Relaxed structures from a DFT study of InMe3 adsorbed on bare β-Si3N4(0001)

They can include metastable forms and reference structures, such as a clean host or a free molecule. Learned potentials proposed many of the starting structures, and made any amorphous part.

A slab (C3H27InN60Si45), relaxed in r2SCAN+rVV10 with the first 60 atoms held:
136
Lattice="13.1581 0 0 -6.5791 11.3953 0 0 0 28" pbc="T T F"
H 10.907 0.976 5
H 6.859 1.361 5
H 1.971 1.461 5
H 4.328 4.775 5
H 0.28 5.159 5
H 8.55 5.26 5
H -2.251 8.573 5
H 6.859 8.957 5
H 1.971 9.058 5
H 4.546 1.866 5.36
H -0.657 2.727 5.36
H 9.268 3.005 5.359
H -2.033 5.664 5.36
H 5.922 6.525 5.36
H 2.689 6.803 5.359
H 4.546 9.463 5.36
H -0.657 10.323 5.36
H -3.89 10.602 5.359
N 8.772 0 6.197
Si 10.487 0.212 6.197
Si 7.731 1.379 6.197
Si 1.52 2.207 6.197
N -0.203 2.392 6.197
N 4.609 2.426 6.197
N 8.752 2.779 6.197
N 2.193 3.798 6.197
Si 3.908 4.011 6.197
Si 1.152 5.177 6.197
Si 8.099 6.006 6.197
N -1.97 6.225 6.197
N 6.376 6.191 6.197
N 2.173 6.577 6.197
N -4.386 7.597 6.197
Si -2.672 7.809 6.197
Si 7.731 8.975 6.197
Si 1.52 9.804 6.197
N -0.203 9.989 6.197
N 4.609 10.023 6.197
N -4.406 10.375 6.197
N 4.386 0 7.649
N 10.985 1.02 7.649
N 1.97 1.372 7.649
N 6.782 1.406 7.649
Si 5.059 1.591 7.649
Si -1.152 2.42 7.649
Si 9.251 3.586 7.649
N -2.193 3.799 7.649
N 4.406 4.818 7.649
N 0.203 5.205 7.649
N 8.549 5.171 7.649
Si -1.52 5.389 7.649
Si 5.427 6.218 7.649
Si 2.672 7.384 7.649
N 4.386 7.597 7.649
N -2.173 8.617 7.649
N 1.97 8.969 7.649
N 6.782 9.003 7.649
Si 5.059 9.188 7.649
Si -1.152 10.017 7.649
Si -3.908 11.183 7.649
N 8.77 0.001 9.108
Si 10.5 0.192 9.072
Si 7.746 1.403 9.07
Si 1.484 2.186 9.133
N -0.235 2.357 9.107
N 4.659 2.41 9.119
N 8.727 2.821 9.108
N 2.201 3.783 9.118
Si 3.921 3.98 9.074
Si 1.175 5.187 9.068
Si 8.062 6.004 9.07
N -1.929 6.216 9.111
N 6.344 6.166 9.116
N 2.163 6.615 9.109
N -4.386 7.597 9.126
Si -2.653 7.776 9.065
Si 7.752 9.002 9.061
Si 1.494 9.808 9.068
N -0.232 9.95 9.113
N 4.657 10.018 9.114
N -4.404 10.408 9.124
N 10.883 1.047 10.53
N 4.331 4.824 10.544
N 0.237 5.129 10.525
N 8.591 5.227 10.537
N -2.249 8.612 10.547
N 6.82 8.947 10.538
N 2.042 9.05 10.535
N 6.824 1.315 10.551
N 1.976 1.407 10.615
Si 5.091 1.59 10.645
Si -1.157 2.423 10.637
Si 9.256 3.605 10.622
N 10.953 3.801 10.553
Si -1.481 5.354 10.62
Si 5.393 6.203 10.636
Si 2.662 7.407 10.634
N 4.385 7.603 10.598
Si 5.069 9.185 10.637
Si -1.157 9.989 10.633
Si -3.894 11.239 10.614
N -2.18 11.387 10.63
Si 10.482 0.005 11.796
Si 7.973 1.471 11.788
Si 3.826 3.766 11.783
Si 1.387 5.25 11.768
Si 7.909 6.108 11.798
Si -2.683 7.517 11.762
Si 7.952 8.969 11.766
Si 1.354 9.96 11.784
N -0.287 2.364 12.025
N 4.665 2.418 12.04
N 8.757 2.843 12.04
N -1.921 6.147 12.047
N 6.333 6.218 12.042
N 2.136 6.647 12.027
N -0.228 9.943 12.035
N 4.672 10.015 12.045
N -4.331 10.318 12.034
Si 1.333 2.191 12.098
N 2.18 3.817 12.223
N 8.79 0.006 12.261
N 8.796 7.547 12.258
C 1.871 1.46 13.728
H 5.205 0.516 13.848
H 2.959 1.335 13.751
H 1.267 0.571 13.934
In -3.558 10.399 14.116
H 7.077 9.359 14.427
H 1.622 2.191 14.501
H -0.895 10.38 14.618
C -1.635 11.175 14.606
C -5.177 9.312 15.044
H 8.243 8.266 15.202
H 4.869 0.25 15.588
H -5.418 9.759 16.009

A slab (C3H27InN60Si45), relaxed in r2SCAN+rVV10 with the first 60 atoms held:
136
Lattice="13.1581 0 0 -6.5791 11.3953 0 0 0 28" pbc="T T F"
H 10.907 0.976 5
H 6.859 1.361 5
H 1.971 1.461 5
H 4.328 4.775 5
H 0.28 5.159 5
H 8.55 5.26 5
H -2.251 8.573 5
H 6.859 8.957 5
H 1.971 9.058 5
H 4.546 1.866 5.36
H -0.657 2.727 5.36
H 9.268 3.005 5.359
H -2.033 5.664 5.36
H 5.922 6.525 5.36
H 2.689 6.803 5.359
H 4.546 9.463 5.36
H -0.657 10.323 5.36
H -3.89 10.602 5.359
N 8.772 0 6.197
Si 10.487 0.212 6.197
Si 7.731 1.379 6.197
Si 1.52 2.207 6.197
N -0.203 2.392 6.197
N 4.609 2.426 6.197
N 8.752 2.779 6.197
N 2.193 3.798 6.197
Si 3.908 4.011 6.197
Si 1.152 5.177 6.197
Si 8.099 6.006 6.197
N -1.97 6.225 6.197
N 6.376 6.191 6.197
N 2.173 6.577 6.197
N -4.386 7.597 6.197
Si -2.672 7.809 6.197
Si 7.731 8.975 6.197
Si 1.52 9.804 6.197
N -0.203 9.989 6.197
N 4.609 10.023 6.197
N -4.406 10.375 6.197
N 4.386 0 7.649
N 10.985 1.02 7.649
N 1.97 1.372 7.649
N 6.782 1.406 7.649
Si 5.059 1.591 7.649
Si -1.152 2.42 7.649
Si 9.251 3.586 7.649
N -2.193 3.799 7.649
N 4.406 4.818 7.649
N 0.203 5.205 7.649
N 8.549 5.171 7.649
Si -1.52 5.389 7.649
Si 5.427 6.218 7.649
Si 2.672 7.384 7.649
N 4.386 7.597 7.649
N -2.173 8.617 7.649
N 1.97 8.969 7.649
N 6.782 9.003 7.649
Si 5.059 9.188 7.649
Si -1.152 10.017 7.649
Si -3.908 11.183 7.649
N 8.772 0 9.127
Si 10.507 0.181 9.07
Si 7.75 1.411 9.065
Si 1.491 2.208 9.07
N -0.228 2.349 9.108
N 4.657 2.421 9.113
N 8.74 2.818 9.111
N 2.194 3.796 9.107
Si 3.917 3.987 9.068
Si 1.163 5.199 9.071
Si 8.079 6.022 9.068
N -1.925 6.215 9.107
N 6.348 6.163 9.109
N 2.154 6.621 9.114
N -4.377 7.612 9.119
Si -2.635 7.789 9.133
Si 7.751 9.003 9.074
Si 1.486 9.81 9.061
N -0.232 9.974 9.124
N 4.646 10.008 9.116
N -4.417 10.427 9.119
N 10.915 1.028 10.537
N 6.825 1.343 10.547
N 4.299 4.841 10.535
N 0.23 5.104 10.53
N 8.598 5.238 10.525
N 6.815 8.936 10.545
N 2.001 9.03 10.538
N 4.386 0.016 10.631
N 2.028 1.454 10.551
Si 5.086 1.601 10.633
Si -1.171 2.415 10.623
Si 9.262 3.638 10.62
N 10.968 3.786 10.553
Si -1.52 5.382 10.636
Si 5.413 6.198 10.634
Si 2.67 7.394 10.636
N 4.382 7.593 10.599
N -2.206 8.604 10.616
Si 5.089 9.166 10.636
Si -1.206 10.001 10.614
Si -3.922 11.212 10.645
Si 7.99 1.514 11.762
Si 1.318 2.371 11.788
Si 3.855 3.791 11.784
Si 1.333 5.278 11.796
Si 7.919 6.174 11.769
Si -5.174 9.027 11.782
Si 1.416 9.998 11.766
Si 3.914 11.392 11.798
N -0.261 2.363 12.04
N 4.66 2.428 12.034
N 8.795 2.86 12.047
N 6.334 6.124 12.027
N -1.905 6.165 12.024
N 2.148 6.637 12.045
N 4.606 9.973 12.042
N -0.19 10.082 12.033
N -4.426 10.428 12.04
Si -2.562 7.656 12.098
N 8.764 7.577 12.224
N 8.803 0.045 12.258
N 2.178 3.812 12.26
C -2.196 8.486 13.728
H 3.542 0.452 13.849
H -2.634 9.49 13.75
H -1.123 8.409 13.931
In -0.638 10.707 14.116
H 1.553 9.072 14.421
H -2.702 7.904 14.501
C 4.307 0.587 14.611
H 4.624 1.626 14.634
C 1.118 9.86 15.045
H 1.874 10.622 15.226
H 3.934 0.279 15.589
H 0.847 9.406 15.999

A slab (C3H27InN60Si45), relaxed in r2SCAN+rVV10 with the first 60 atoms held:
136
Lattice="13.1581 0 0 -6.5791 11.3953 0 0 0 28" pbc="T T F"
H 10.907 0.976 5
H 6.859 1.361 5
H 1.971 1.461 5
H 4.328 4.775 5
H 0.28 5.159 5
H 8.55 5.26 5
H -2.251 8.573 5
H 6.859 8.957 5
H 1.971 9.058 5
H 4.546 1.866 5.36
H -0.657 2.727 5.36
H 9.268 3.005 5.359
H -2.033 5.664 5.36
H 5.922 6.525 5.36
H 2.689 6.803 5.359
H 4.546 9.463 5.36
H -0.657 10.323 5.36
H -3.89 10.602 5.359
N 8.772 0 6.197
Si 10.487 0.212 6.197
Si 7.731 1.379 6.197
Si 1.52 2.207 6.197
N -0.203 2.392 6.197
N 4.609 2.426 6.197
N 8.752 2.779 6.197
N 2.193 3.798 6.197
Si 3.908 4.011 6.197
Si 1.152 5.177 6.197
Si 8.099 6.006 6.197
N -1.97 6.225 6.197
N 6.376 6.191 6.197
N 2.173 6.577 6.197
N -4.386 7.597 6.197
Si -2.672 7.809 6.197
Si 7.731 8.975 6.197
Si 1.52 9.804 6.197
N -0.203 9.989 6.197
N 4.609 10.023 6.197
N -4.406 10.375 6.197
N 4.386 0 7.649
N 10.985 1.02 7.649
N 1.97 1.372 7.649
N 6.782 1.406 7.649
Si 5.059 1.591 7.649
Si -1.152 2.42 7.649
Si 9.251 3.586 7.649
N -2.193 3.799 7.649
N 4.406 4.818 7.649
N 0.203 5.205 7.649
N 8.549 5.171 7.649
Si -1.52 5.389 7.649
Si 5.427 6.218 7.649
Si 2.672 7.384 7.649
N 4.386 7.597 7.649
N -2.173 8.617 7.649
N 1.97 8.969 7.649
N 6.782 9.003 7.649
Si 5.059 9.188 7.649
Si -1.152 10.017 7.649
Si -3.908 11.183 7.649
N 8.768 0.017 9.112
Si 10.497 0.215 9.113
Si 7.741 1.408 9.068
Si 1.516 2.198 9.112
N -0.216 2.361 9.106
N 4.641 2.411 9.11
N 8.749 2.814 9.11
N 2.209 3.793 9.112
Si 3.927 3.987 9.068
Si 1.179 5.185 9.063
Si 8.068 6 9.068
N -1.922 6.221 9.115
N 6.346 6.17 9.11
N 2.153 6.62 9.115
N 8.759 7.585 9.112
Si -2.678 7.782 9.063
Si 7.724 8.983 9.112
Si 1.499 9.824 9.063
N -0.231 9.95 9.115
N 4.642 10.028 9.106
N -4.427 10.402 9.106
N 6.777 1.322 10.52
N 4.335 4.865 10.52
N 0.249 5.084 10.532
N 8.624 5.208 10.52
N -2.301 8.637 10.532
N 2.052 9.069 10.532
N 10.898 1.073 10.572
N 2.059 1.42 10.571
Si 5.052 1.578 10.63
Si -1.152 2.431 10.6
Si 9.265 3.586 10.63
N -2.168 3.81 10.643
Si -1.468 5.391 10.634
Si 5.42 6.231 10.63
Si 2.644 7.428 10.634
N 4.364 7.612 10.643
N 6.779 8.901 10.572
Si 5.05 9.182 10.599
Si -1.176 9.971 10.634
Si -3.898 11.177 10.599
N -2.196 11.368 10.643
Si 7.896 1.449 11.775
Si 3.886 3.832 11.775
Si 1.391 5.308 11.761
Si 7.955 6.113 11.775
Si -2.679 7.536 11.76
Si 1.286 9.946 11.76
In 0 0 11.932
N -0.116 2.144 11.943
N 4.78 10.221 11.942
N -4.664 10.424 11.942
N 4.641 2.439 12.015
N 8.725 2.8 12.015
N -1.824 6.216 12.046
N 6.37 6.155 12.015
N 2.108 6.708 12.046
N -0.285 9.867 12.046
Si 10.42 0.248 12.086
Si 1.585 2.247 12.086
Si 7.733 8.9 12.086
N 2.224 3.892 12.211
N -4.32 7.523 12.211
N 2.096 11.375 12.211
H 3.094 0.969 13.605
H 10.752 2.186 13.618
H 5.882 8.222 13.612
C 10.841 1.105 13.691
C 2.122 1.45 13.688
C 6.777 8.834 13.689
H 1.425 0.717 14.105
H 11.83 0.882 14.1
H 6.48 9.803 14.101
H 10.109 0.745 14.421
H 2.198 2.264 14.415
H 7.451 8.374 14.418

A slab (C3H27InN60Si45), relaxed in r2SCAN+rVV10 with the first 60 atoms held:
136
Lattice="13.1581 0 0 -6.5791 11.3953 0 0 0 28" pbc="T T F"
H 10.907 0.976 5
H 6.859 1.361 5
H 1.971 1.461 5
H 4.328 4.775 5
H 0.28 5.159 5
H 8.55 5.26 5
H -2.251 8.573 5
H 6.859 8.957 5
H 1.971 9.058 5
H 4.546 1.866 5.36
H -0.657 2.727 5.36
H 9.268 3.005 5.359
H -2.033 5.664 5.36
H 5.922 6.525 5.36
H 2.689 6.803 5.359
H 4.546 9.463 5.36
H -0.657 10.323 5.36
H -3.89 10.602 5.359
N 8.772 0 6.197
Si 10.487 0.212 6.197
Si 7.731 1.379 6.197
Si 1.52 2.207 6.197
N -0.203 2.392 6.197
N 4.609 2.426 6.197
N 8.752 2.779 6.197
N 2.193 3.798 6.197
Si 3.908 4.011 6.197
Si 1.152 5.177 6.197
Si 8.099 6.006 6.197
N -1.97 6.225 6.197
N 6.376 6.191 6.197
N 2.173 6.577 6.197
N -4.386 7.597 6.197
Si -2.672 7.809 6.197
Si 7.731 8.975 6.197
Si 1.52 9.804 6.197
N -0.203 9.989 6.197
N 4.609 10.023 6.197
N -4.406 10.375 6.197
N 4.386 0 7.649
N 10.985 1.02 7.649
N 1.97 1.372 7.649
N 6.782 1.406 7.649
Si 5.059 1.591 7.649
Si -1.152 2.42 7.649
Si 9.251 3.586 7.649
N -2.193 3.799 7.649
N 4.406 4.818 7.649
N 0.203 5.205 7.649
N 8.549 5.171 7.649
Si -1.52 5.389 7.649
Si 5.427 6.218 7.649
Si 2.672 7.384 7.649
N 4.386 7.597 7.649
N -2.173 8.617 7.649
N 1.97 8.969 7.649
N 6.782 9.003 7.649
Si 5.059 9.188 7.649
Si -1.152 10.017 7.649
Si -3.908 11.183 7.649
N 8.772 0 9.126
Si 10.499 0.181 9.061
Si 7.748 1.412 9.07
Si 1.495 2.206 9.072
N -0.232 2.353 9.114
N 4.658 2.427 9.108
N 8.747 2.818 9.116
N 2.194 3.8 9.107
Si 3.921 3.986 9.07
Si 1.167 5.197 9.068
Si 8.065 6.01 9.074
N -1.932 6.214 9.109
N 6.337 6.155 9.119
N 2.154 6.621 9.113
N 8.754 7.598 9.119
Si -2.675 7.784 9.068
Si 7.73 9.017 9.133
Si 1.482 9.805 9.065
N -0.231 9.958 9.111
N 4.636 10.005 9.124
N -4.42 10.42 9.107
N 10.917 1.015 10.539
N 6.811 1.342 10.537
N 2.044 1.447 10.53
N 0.237 5.101 10.535
N 8.591 5.233 10.544
N -2.256 8.625 10.525
N 2.003 9.037 10.547
N 4.395 0.009 10.553
Si 5.073 1.577 10.623
Si -1.16 2.413 10.637
Si 9.255 3.623 10.636
N -2.187 3.796 10.598
N 4.306 4.828 10.551
Si -1.495 5.387 10.634
Si 5.41 6.191 10.644
Si 2.649 7.403 10.633
N 4.372 7.589 10.63
N 6.81 8.981 10.616
Si 5.101 9.148 10.614
Si -1.202 10.001 10.62
Si -3.901 11.187 10.636
Si 10.37 0.024 11.767
Si 7.914 1.492 11.798
Si 1.342 2.314 11.796
Si 3.867 3.755 11.788
Si 1.369 5.242 11.783
Si 7.928 6.2 11.782
Si -2.727 7.57 11.769
Si 1.272 9.961 11.762
N -0.242 2.341 12.045
N 4.663 2.391 12.04
N 8.798 2.801 12.042
N 6.34 6.147 12.039
N -1.892 6.222 12.027
N 2.145 6.621 12.034
N -0.296 9.985 12.047
N 4.521 9.986 12.034
N -4.386 10.462 12.024
Si 7.809 9.147 12.098
N -4.364 7.6 12.224
N 8.717 0.004 12.258
N 2.188 3.779 12.26
C 6.91 9.05 13.73
H 4.448 6.618 13.832
H 6.267 8.164 13.76
H 6.433 10.014 13.933
In 4.201 9.263 14.11
H 11.082 0.581 14.448
H 7.671 8.913 14.501
H 2.885 6.947 14.62
C 3.94 7.204 14.597
C 4.035 11.196 15.058
H 9.572 0.068 15.228
H 4.398 7.038 15.573
H 4.55 11.179 16.019

The free adsorbate (C3H9In), relaxed in r2SCAN+rVV10:
13
C3H9In
In 0.01 -0.023 -0.007
C -0.979 1.81 -0.619
H -0.358 2.383 -1.308
H -1.162 2.43 0.262
H -1.94 1.604 -1.089
C -1.188 -1.757 0.504
H -1.821 -2.035 -0.34
H -1.847 -1.517 1.341
H -0.572 -2.612 0.779
C 2.176 -0.076 0.106
H 2.547 -1.063 0.377
H 2.608 0.212 -0.854
H 2.525 0.645 0.848
